Relaxed structures: Y3C2I

One point defect at a time was put into Y3C2I: C vacancy; Y vacancy (6-fold site); I vacancy. The perfect cell has 24 atoms. Its lattice was held, and the atoms relaxed.

Y3C2I (P-3m1), relaxed in r2SCAN (VASP):
{"group": "P-3m1", "cell": {"a": 3.74, "c": 10.402}, "sites": [["C", "2d", "1/3", "2/3", 0.3474], ["I", "1a", 0, 0, 0], ["Y", "1b", 0, 0, 0.5], ["Y", "2d", "1/3", "2/3", 0.7574]]}

A neutral C vacancy in Y3C2I (P-3m1), 24-atom cell, spin-polarized, relaxed in r2SCAN (VASP):
{"group": "P3m1", "cell": {"a": 7.481, "c": 10.402}, "sites": [["C", "1b", "1/3", "2/3", 0.3506], ["C", "3d", 0.3329, 0.1665, 0.3494], ["C", "3d", 0.5015, 0.0029, 0.6546], ["I", "1c", "2/3", "1/3", 0.9962], ["I", "3d", 0.1665, 0.3331, 0.9988], ["Y", "1a", 0, 0, 0.2447], ["Y", "1b", "1/3", "2/3", 0.7584], ["Y", "1c", "2/3", "1/3", 0.4984], ["Y", "3d", 0.1734, 0.3468, 0.4949], ["Y", "3d", 0.349, 0.1745, 0.7604], ["Y", "3d", 0.5007, 0.0014, 0.2417]]}

A neutral C vacancy in Y3C2I (P-3m1), 24-atom cell, spin-polarized, relaxed in PBE (Quantum ESPRESSO):
{"group": "P3m1", "cell": {"a": 7.473, "c": 10.448}, "sites": [["C", "1b", "1/3", "2/3", 0.3515], ["C", "3d", 0.3328, 0.1664, 0.3503], ["C", "3d", 0.5011, 0.0023, 0.6539], ["I", "1c", "2/3", "1/3", 0.9949], ["I", "3d", 0.1664, 0.3329, 0.9988], ["Y", "1a", 0, 0, 0.2449], ["Y", "1b", "1/3", "2/3", 0.7585], ["Y", "1c", "2/3", "1/3", 0.4984], ["Y", "3d", 0.1728, 0.3457, 0.4948], ["Y", "3d", 0.3489, 0.1745, 0.7597], ["Y", "3d", 0.5006, 0.0012, 0.2424]]}

A neutral Y vacancy (6-fold site) in Y3C2I (P-3m1), 24-atom cell, spin-polarized, relaxed in r2SCAN (VASP):
{"group": "P-3m1", "cell": {"a": 7.481, "c": 10.402}, "sites": [["C", "2d", "1/3", "2/3", 0.6493], ["C", "6i", 0.1748, 0.3495, 0.3406], ["I", "1a", 0, 0, 0], ["I", "3e", 0, 0.5, 0], ["Y", "2d", "1/3", "2/3", 0.2367], ["Y", "3f", 0, 0.5, 0.5], ["Y", "6i", 0.165, 0.3299, 0.7524]]}

A neutral Y vacancy (6-fold site) in Y3C2I (P-3m1), 24-atom cell, spin-polarized, relaxed in PBE (Quantum ESPRESSO):
{"group": "P-3m1", "cell": {"a": 7.473, "c": 10.448}, "sites": [["C", "2d", "1/3", "2/3", 0.6482], ["C", "6i", 0.175, 0.35, 0.3416], ["I", "1a", 0, 0, 0], ["I", "3e", 0, 0.5, 0], ["Y", "2d", "1/3", "2/3", 0.2353], ["Y", "3f", 0, 0.5, 0.5], ["Y", "6i", 0.1644, 0.3288, 0.7513]]}

A neutral I vacancy in Y3C2I (P-3m1), 24-atom cell, relaxed in r2SCAN (VASP):
{"group": "P-3m1", "cell": {"a": 7.481, "c": 10.402}, "sites": [["C", "2d", "1/3", "2/3", 0.6542], ["C", "6i", 0.1667, 0.3334, 0.3472], ["I", "3e", 0, 0.5, 0], ["Y", "1b", 0, 0, 0.5], ["Y", "2d", "1/3", "2/3", 0.2428], ["Y", "3f", 0, 0.5, 0.5], ["Y", "6i", 0.1663, 0.3326, 0.7582]]}

A neutral I vacancy in Y3C2I (P-3m1), 24-atom cell, relaxed in PBE (Quantum ESPRESSO):
{"group": "P-3m1", "cell": {"a": 7.473, "c": 10.448}, "sites": [["C", "2d", "1/3", "2/3", 0.6537], ["C", "6i", 0.1667, 0.3333, 0.348], ["I", "3e", 0, 0.5, 0], ["Y", "1b", 0, 0, 0.5], ["Y", "2d", "1/3", "2/3", 0.2433], ["Y", "3f", 0, 0.5, 0.5], ["Y", "6i", 0.1662, 0.3325, 0.7578]]}
